Relaxed structures: Rb2NaAgTiSe4

In Rb2NaAgTiSe4, every Se atom was replaced by S or Te. Each began in the structure of Rb2NaAgTiSe4, and the atoms and the lattice relaxed within its symmetry.

Rb2NaAgTiSe4 (C222), relaxed in LDA (GPAW):
{"group": "C222", "cell": {"a": 6.627, "b": 13.172, "c": 5.88}, "sites": [["Ag", "2c", 0, 0.5, 0.5], ["Na", "2a", 0, 0, 0], ["Rb", "4k", 0.25, 0.25, 0.2778], ["Se", "8l", 0.2051, 0.3885, 0.7776], ["Ti", "2b", 0, 0.5, 0]]}

Rb2NaAgTiSe4 (C222), relaxed in LAK (VASP):
{"group": "C222", "cell": {"a": 6.786, "b": 13.813, "c": 6.18}, "sites": [["Ag", "2c", 0, 0.5, 0.5], ["Na", "2a", 0, 0, 0], ["Rb", "4k", 0.25, 0.25, 0.277], ["Se", "8l", 0.2063, 0.3919, 0.786], ["Ti", "2b", 0, 0.5, 0]]}

Rb2NaAgTiS4 (C222), relaxed in PBEsol (our DFT code):
{"group": "C222", "cell": {"a": 6.569, "b": 13.046, "c": 5.791}, "sites": [["Ag", "2c", 0, 0.5, 0.5], ["Na", "2a", 0, 0, 0], ["Rb", "4k", 0.25, 0.25, 0.2777], ["S", "8l", 0.1986, 0.3941, 0.7832], ["Ti", "2b", 0, 0.5, 0]]}

Rb2NaAgTiS4 (C222), relaxed in LDA (GPAW):
{"group": "C222", "cell": {"a": 6.404, "b": 12.731, "c": 5.704}, "sites": [["Ag", "2c", 0, 0.5, 0.5], ["Na", "2a", 0, 0, 0], ["Rb", "4k", 0.25, 0.25, 0.2796], ["S", "8l", 0.2017, 0.3916, 0.7813], ["Ti", "2b", 0, 0.5, 0]]}

Rb2NaAgTiS4 (C222), relaxed in LAK (VASP):
{"group": "C222", "cell": {"a": 6.544, "b": 13.262, "c": 5.992}, "sites": [["Ag", "2c", 0, 0.5, 0.5], ["Na", "2a", 0, 0, 0], ["Rb", "4k", 0.25, 0.25, 0.2781], ["S", "8l", 0.2031, 0.3945, 0.7906], ["Ti", "2b", 0, 0.5, 0]]}

Rb2NaAgTiTe4 (C222), relaxed in PBEsol (our DFT code):
{"group": "C222", "cell": {"a": 7.179, "b": 14.379, "c": 6.286}, "sites": [["Ag", "2c", 0, 0.5, 0.5], ["Na", "2a", 0, 0, 0], ["Rb", "4k", 0.25, 0.25, 0.2691], ["Te", "8l", 0.2063, 0.3882, 0.7691], ["Ti", "2b", 0, 0.5, 0]]}

Rb2NaAgTiTe4 (C222), relaxed in LDA (GPAW):
{"group": "C222", "cell": {"a": 6.974, "b": 14.103, "c": 6.174}, "sites": [["Ag", "2c", 0, 0.5, 0.5], ["Na", "2a", 0, 0, 0], ["Rb", "4k", 0.25, 0.25, 0.2691], ["Te", "8l", 0.2097, 0.3866, 0.7668], ["Ti", "2b", 0, 0.5, 0]]}

Rb2NaAgTiTe4 (C222), relaxed in LAK (VASP):
{"group": "C222", "cell": {"a": 7.224, "b": 14.885, "c": 6.508}, "sites": [["Ag", "2c", 0, 0.5, 0.5], ["Na", "2a", 0, 0, 0], ["Rb", "4k", 0.25, 0.25, 0.2702], ["Te", "8l", 0.2102, 0.3897, 0.7752], ["Ti", "2b", 0, 0.5, 0]]}

Rb2NaAgTiS4 (C222), held on the lattice of Rb2NaAgTiSe4, relaxed in r2SCAN (our DFT code):
{"group": "C222", "cell": {"a": 6.832, "b": 13.724, "c": 6.075}, "sites": [["Ag", "2c", 0, 0.5, 0.5], ["Na", "2a", 0, 0, 0], ["Rb", "4k", 0.25, 0.25, 0.2681], ["S", "8l", 0.1938, 0.4003, 0.7899], ["Ti", "2b", 0, 0.5, 0]]}

Rb2NaAgTiS4 (C222), held on the lattice of Rb2NaAgTiSe4, relaxed in PBEsol (our DFT code):
{"group": "C222", "cell": {"a": 6.804, "b": 13.475, "c": 5.974}, "sites": [["Ag", "2c", 0, 0.5, 0.5], ["Na", "2a", 0, 0, 0], ["Rb", "4k", 0.25, 0.25, 0.2698], ["S", "8l", 0.1926, 0.3988, 0.786], ["Ti", "2b", 0, 0.5, 0]]}

Rb2NaAgTiS4 (C222), held on the lattice of Rb2NaAgTiSe4, relaxed in LDA (GPAW):
{"group": "C222", "cell": {"a": 6.627, "b": 13.174, "c": 5.88}, "sites": [["Ag", "2c", 0, 0.5, 0.5], ["Na", "2a", 0, 0, 0], ["Rb", "4k", 0.25, 0.25, 0.2741], ["S", "8l", 0.1954, 0.3963, 0.7839], ["Ti", "2b", 0, 0.5, 0]]}

Rb2NaAgTiS4 (C222), held on the lattice of Rb2NaAgTiSe4, relaxed in LAK (VASP):
{"group": "C222", "cell": {"a": 6.786, "b": 13.814, "c": 6.181}, "sites": [["Ag", "2c", 0, 0.5, 0.5], ["Na", "2a", 0, 0, 0], ["Rb", "4k", 0.25, 0.25, 0.2625], ["S", "8l", 0.1968, 0.3995, 0.7946], ["Ti", "2b", 0, 0.5, 0]]}
